Relaxed structures: I4/m CsAgO(100) on Pn-3m Cu2O(111)

1 cell of CsAgO(100) on 2 of Cu2O(111), with [001] along [10-1]; the film is strained by +2.6% and −2.5% in the plane and +0.0% along its normal. The learned potential PET-MAD placed the film on the substrate, for up to three pairs of terminations. DFT then relaxed up to 6 Å on each side of the interface, with the rest of the substrate held and the rest of the film rigid, and the same atoms of each slab alone.

The interface (16 Ag, 16 Cs, 72 Cu and 52 O atoms), relaxed in r2SCAN+rVV10:
156
Lattice="5.996 0 0 0 10.3853 0 0 0 56" pbc="T T F"
O 3 1.224 6.817
O 0.002 6.417 6.817
Cu 1.522 0.423 7.472
Cu 4.491 0.457 7.487
Cu 2.971 2.905 7.483
Cu 1.493 5.65 7.487
Cu 4.52 5.616 7.472
Cu 5.969 8.097 7.483
Cu 0.071 2.359 7.709
Cu 3.069 7.552 7.709
O 2.999 4.689 7.972
O 0.001 9.882 7.972
O 5.981 3.45 9.259
O 2.983 8.642 9.259
Cu 3.003 4.962 9.81
Cu 5.989 5.174 9.837
Cu 0.005 10.155 9.81
Cu 2.991 10.367 9.837
Cu 1.473 2.615 9.939
Cu 4.501 2.601 9.925
Cu 1.503 7.794 9.925
Cu 4.471 7.808 9.939
O 2.986 1.71 10.446
O 5.984 6.903 10.446
O 0 0 11.644
O 2.998 5.193 11.644
Cu 0 1.731 12.256
Cu 2.998 1.731 12.256
Cu 1.499 4.327 12.256
Cu 4.497 4.327 12.256
Cu 0 6.923 12.256
Cu 2.998 6.923 12.256
Cu 1.499 9.52 12.256
Cu 4.497 9.52 12.256
O 0 3.462 12.868
O 2.998 8.654 12.868
O 2.998 1.731 14.091
O 0 6.923 14.091
Cu 1.499 0.865 14.703
Cu 4.497 0.865 14.703
Cu 0 3.462 14.703
Cu 2.998 3.462 14.703
Cu 1.499 6.058 14.703
Cu 4.497 6.058 14.703
Cu 0 8.654 14.703
Cu 2.998 8.654 14.703
O 0 0 15.315
O 2.998 5.193 15.315
O 0 3.462 16.539
O 2.998 8.654 16.539
Cu 0 0 17.151
Cu 2.998 0 17.151
Cu 1.499 2.596 17.151
Cu 4.497 2.596 17.151
Cu 0 5.193 17.151
Cu 2.998 5.193 17.151
Cu 1.499 7.789 17.151
Cu 4.497 7.789 17.151
O 2.998 1.731 17.763
O 0 6.923 17.763
O 0 0 18.987
O 2.998 5.193 18.987
Cu 0 1.731 19.599
Cu 2.998 1.731 19.599
Cu 1.499 4.327 19.599
Cu 4.497 4.327 19.599
Cu 0 6.923 19.599
Cu 2.998 6.923 19.599
Cu 1.499 9.52 19.599
Cu 4.497 9.52 19.599
O 0 3.462 20.211
O 2.998 8.654 20.211
O 2.998 1.731 21.435
O 0 6.923 21.435
Cu 1.499 0.865 22.047
Cu 4.497 0.865 22.047
Cu 0 3.462 22.047
Cu 2.998 3.462 22.047
Cu 1.499 6.058 22.047
Cu 4.497 6.058 22.047
Cu 0 8.654 22.047
Cu 2.998 8.654 22.047
O 0.003 0.001 22.68
O 2.998 5.192 22.676
O 0.104 3.383 23.858
O 2.91 8.73 23.87
Cu 3.031 0.091 24.41
Cu 5.986 5.13 24.39
Cu 1.427 7.798 24.402
Cu 4.373 7.777 24.415
Cu 1.626 2.574 24.471
Cu 4.598 2.566 24.496
Cu 2.966 5.118 24.522
Cu 5.883 10.299 24.521
O 5.906 6.893 24.87
O 3.114 1.767 25.164
O 2.923 5.055 26.366
O 5.746 10.165 26.367
Cu 2.803 6.914 26.623
Cu 2.379 1.021 26.734
Cu 4.513 4.162 26.719
Cu 5.903 6.748 26.692
Cu 1.403 4.08 26.833
Cu 5.922 1.539 26.878
Cu 4.148 9.413 26.921
Cu 1.27 9.31 27.014
O 5.899 3.236 27.483
O 2.768 8.476 27.639
O 5.779 6.617 28.454
Ag 0.734 5.014 29.386
Ag 0.291 8.384 29.428
Cs 3.437 6.597 29.84
Cs 4.272 3.086 30.409
Cs 3.415 10.114 30.56
O 1.518 3.786 30.849
O 0.521 9.791 30.894
Ag 1.077 5.242 32.204
Ag 0.662 8.243 32.22
Cs 0.89 1.593 32.728
O 3.882 1.513 32.858
O 0.815 6.728 33.584
Cs 3.857 6.705 33.876
Ag 3.88 0.049 34.295
Ag 3.88 2.987 34.289
O 3.877 4.442 35.73
Cs 0.88 4.707 35.73
Cs 0.885 8.717 35.739
O 3.884 8.979 35.737
Ag 3.882 0.046 37.18
Ag 3.879 2.994 37.178
Cs 3.881 6.711 37.704
O 0.882 6.708 37.925
O 3.881 1.521 38.602
Cs 0.883 1.52 38.825
Ag 0.882 8.18 39.349
Ag 0.882 5.242 39.355
Cs 3.883 3.524 40.798
O 0.886 3.787 40.797
O 0.879 9.634 40.789
Cs 3.878 9.9 40.79
Ag 0.884 5.239 42.239
Ag 0.881 8.186 42.237
Cs 0.883 1.518 42.763
O 3.874 1.519 42.932
O 0.881 6.714 43.677
Cs 3.882 6.71 44.014
Ag 3.877 0.059 44.364
Ag 3.88 2.981 44.362
O 3.887 4.415 45.804
O 3.872 9.011 45.807
Cs 0.887 4.736 45.865
Cs 0.882 8.678 45.87
Ag 3.884 0.057 47.262
Ag 3.88 2.995 47.269
O 3.883 1.524 48.669
Cs 0.885 1.511 49.179

The strained slab of I4/m CsAgO(100) alone (16 Ag, 16 Cs and 16 O atoms), relaxed in r2SCAN+rVV10:
48
Lattice="5.996 0 0 0 10.3853 0 0 0 35.84" pbc="T T F"
Cs 3.86 6.666 7.052
O 0.843 6.672 7.488
Ag 0.866 5.224 8.92
Ag 0.86 8.123 8.917
Cs 3.879 3.475 10.369
O 0.885 3.791 10.374
O 0.873 9.564 10.366
Cs 3.869 9.879 10.364
Ag 0.882 5.23 11.816
Ag 0.876 8.129 11.813
Cs 0.881 1.483 12.152
O 3.88 1.482 12.512
O 0.881 6.682 13.262
Cs 3.88 6.68 13.472
Ag 3.883 0.016 13.957
Ag 3.883 2.954 13.951
O 3.88 4.409 15.391
Cs 0.883 4.674 15.392
Cs 0.888 8.684 15.4
O 3.887 8.947 15.399
Ag 3.885 0.013 16.841
Ag 3.882 2.961 16.839
Cs 3.884 6.678 17.365
O 0.885 6.675 17.586
O 3.883 1.488 18.263
Cs 0.886 1.487 18.486
Ag 0.885 5.209 19.016
Ag 0.885 8.147 19.01
Cs 3.886 3.491 20.46
O 0.889 3.754 20.458
O 0.882 9.601 20.451
Cs 3.881 9.867 20.451
Ag 0.886 5.206 21.9
Ag 0.884 8.153 21.898
Cs 0.885 1.485 22.424
O 3.877 1.486 22.593
O 0.884 6.681 23.339
Cs 3.885 6.677 23.675
Ag 3.88 0.026 24.025
Ag 3.882 2.948 24.023
O 3.89 4.382 25.465
Cs 0.89 4.703 25.526
Cs 0.885 8.646 25.531
O 3.875 8.978 25.469
Ag 3.887 0.024 26.923
Ag 3.883 2.962 26.93
O 3.886 1.491 28.33
Cs 0.888 1.478 28.84
